Relaxed structures: Pnma NdScO3(001) on Pm-3m BaSnO3(110)

1 cell of NdScO3(001) on 2 of BaSnO3(110), with [100] along [1-10]; the film is strained by +3.0% and +0.6% in the plane and −1.3% along its normal. The learned potential PET-MAD placed the film on the substrate, for up to three pairs of terminations. DFT then relaxed up to 6 Å on each side of the interface, with the rest of the substrate held and the rest of the film rigid, and the same atoms of each slab alone.

The interface (14 Ba, 14 Nd, 84 O, 14 Sc and 14 Sn atoms), relaxed in r2SCAN+rVV10:
140
Lattice="0 5.8312 0 -8.2465 0 0 0 0 53.76" pbc="T T F"
O -6.184 4.471 7.365
O -2.061 4.471 7.365
Ba -8.245 5.684 8.373
Ba -4.122 5.684 8.373
O -8.245 2.621 8.517
O -4.122 2.621 8.517
Sn -6.183 2.974 8.614
Sn -2.06 2.974 8.614
O -6.185 1.304 9.812
O -2.061 1.304 9.812
O -6.188 4.23 10.185
O -2.065 4.23 10.185
O -4.124 0.017 11.444
O -0.001 0.017 11.444
Sn -6.185 5.826 11.448
Sn -2.062 5.826 11.448
Ba -4.126 2.889 11.495
Ba -0.003 2.889 11.495
O -6.185 1.458 12.917
O -2.062 1.458 12.917
O -6.185 4.373 12.917
O -2.062 4.373 12.917
Ba -4.123 0 14.375
Ba 0 0 14.375
Sn -6.185 2.916 14.375
O -4.123 2.916 14.375
Sn -2.062 2.916 14.375
O 0 2.916 14.375
O -6.185 1.458 15.832
O -2.062 1.458 15.832
O -6.185 4.373 15.832
O -2.062 4.373 15.832
Sn -6.185 0 17.29
O -4.123 0 17.29
Sn -2.062 0 17.29
O 0 0 17.29
Ba -4.123 2.916 17.29
Ba 0 2.916 17.29
O -6.185 1.458 18.748
O -2.062 1.458 18.748
O -6.185 4.373 18.748
O -2.062 4.373 18.748
Ba -4.123 0 20.206
Ba 0 0 20.206
Sn -6.185 2.916 20.206
O -4.123 2.916 20.206
Sn -2.062 2.916 20.206
O 0 2.916 20.206
O -6.185 1.458 21.664
O -2.062 1.458 21.664
O -6.185 4.373 21.664
O -2.062 4.373 21.664
O -4.123 0.018 23.024
Ba -4.123 2.906 23.088
Ba 0 2.927 23.108
Sn -6.165 5.83 23.125
Sn -2.082 5.83 23.125
O 0 0.012 23.179
O -6.058 4.326 24.529
O -2.189 4.326 24.529
O -6.063 1.425 24.64
O -2.184 1.425 24.639
O 0 2.889 25.812
Ba 0 0.08 25.999
Ba -4.124 5.779 26.003
Sn -6.207 2.933 26.06
Sn -2.039 2.932 26.059
O -4.123 2.885 26.434
O -1.763 4.471 27.35
O -6.486 4.473 27.351
O -6.468 1.712 27.711
O -1.777 1.709 27.706
O -4.127 0.211 28.548
Nd -8.244 3.172 28.741
Sc -6.155 5.777 28.92
Sc -2.094 5.779 28.915
Nd -4.125 2.57 28.961
O -0.002 5.543 29.403
O -5.676 4.057 30.01
O -2.572 4.063 30.012
O -5.769 1.147 30.573
O -2.495 1.156 30.55
O 0 2.657 31.007
Nd -4.125 5.486 31.504
Sc -2.057 2.896 31.631
Nd -8.242 0.311 31.722
Sc -6.185 2.906 31.653
O -4.118 3.134 32.221
O -1.542 4.614 32.734
O -6.68 4.655 32.708
O -1.627 1.679 33.264
O -6.659 1.759 33.312
O -4.125 0.2 33.798
Nd -0.012 3.201 34.279
Sc -6.164 5.819 34.375
Sc -2.04 5.819 34.377
Nd -4.072 2.605 34.475
O -8.208 5.612 34.954
O -5.679 4.041 35.442
O -2.46 4.128 35.491
O -2.457 1.212 36.012
O -5.674 1.129 36.056
O -8.207 2.7 36.547
Nd -4.071 5.519 37.026
Sc -6.166 2.902 37.125
Sc -2.043 2.902 37.124
Nd -0.011 0.287 37.221
O -4.127 3.115 37.703
O -1.627 4.594 38.238
O -6.651 4.679 38.188
O -1.627 1.679 38.761
O -6.659 1.759 38.809
O -4.125 0.2 39.295
Nd -0.012 3.201 39.776
Sc -6.164 5.819 39.872
Sc -2.04 5.819 39.874
Nd -4.072 2.605 39.972
O -8.208 5.612 40.451
O -5.679 4.041 40.94
O -2.46 4.128 40.988
O -5.681 1.164 41.538
O -2.498 1.204 41.52
O -8.213 2.718 42.133
Sc -6.154 2.881 42.646
Nd -4.086 5.54 42.579
Sc -2.018 2.893 42.667
Nd -8.211 0.301 42.79
O -4.085 3.123 43.205
O -6.42 4.725 43.625
O -1.74 4.723 43.651
O -6.579 1.704 44.347
O -1.597 1.708 44.352
O -4.086 0.262 45.212
Sc -6.171 5.631 45.366
Sc -1.999 5.633 45.382
Nd -4.087 2.78 45.496
Nd -8.209 3.122 45.558
O -8.207 5.584 45.706
O -5.994 3.828 46.285
O -2.176 3.827 46.295

The strained slab of Pnma NdScO3(001) alone (14 Nd, 42 O and 14 Sc atoms), relaxed in r2SCAN+rVV10:
70
Lattice="0 5.8312 0 -8.2465 0 0 0 0 32" pbc="T T F"
O -1.879 1.988 6.95
O -6.365 1.985 6.958
O -4.127 0.247 7.489
Nd -4.125 2.611 7.747
Nd -8.244 3.074 7.705
Sc -6.158 0.177 7.835
Sc -2.092 0.178 7.821
O -0.001 5.513 8.077
O -5.715 4.109 8.837
O -2.529 4.111 8.834
O -2.417 1.087 9.544
O -5.844 1.083 9.568
O -0.002 2.642 9.918
Nd -4.123 5.465 10.349
Sc -6.181 2.932 10.52
Sc -2.065 2.922 10.496
Nd -0.001 0.308 10.603
O -4.119 3.133 11.06
O -6.698 4.64 11.594
O -1.538 4.604 11.614
O -1.628 1.685 12.137
O -6.66 1.766 12.185
O -4.126 0.207 12.671
Nd -0.013 3.208 13.152
Sc -6.165 5.827 13.248
Nd -4.073 2.612 13.348
Sc -2.041 5.826 13.25
O -8.209 5.619 13.827
O -5.679 4.048 14.316
O -2.461 4.135 14.364
O -5.675 1.136 14.93
O -2.458 1.219 14.885
O -8.208 2.707 15.421
Nd -4.071 5.526 15.899
Sc -6.167 2.909 15.998
Sc -2.043 2.909 15.997
Nd -0.012 0.294 16.094
O -4.127 3.123 16.576
O -1.627 4.601 17.111
O -6.652 4.686 17.061
O -1.628 1.685 17.634
O -6.66 1.766 17.682
O -4.126 0.207 18.168
Nd -0.013 3.208 18.649
Sc -6.165 5.827 18.745
Sc -2.041 5.826 18.747
Nd -4.073 2.612 18.845
O -8.209 5.619 19.324
O -5.679 4.048 19.813
O -2.461 4.135 19.861
O -5.682 1.171 20.411
O -2.499 1.211 20.393
O -8.214 2.725 21.007
Sc -6.155 2.889 21.519
Sc -2.019 2.9 21.54
Nd -4.086 5.546 21.453
Nd -8.212 0.308 21.663
O -4.086 3.13 22.078
O -6.421 4.732 22.498
O -1.741 4.73 22.524
O -6.58 1.711 23.221
O -1.597 1.715 23.225
O -4.087 0.269 24.085
Sc -6.172 5.638 24.239
Sc -2 5.64 24.255
Nd -4.088 2.787 24.369
Nd -8.21 3.129 24.431
O -8.207 5.591 24.579
O -5.995 3.835 25.158
O -2.177 3.834 25.168
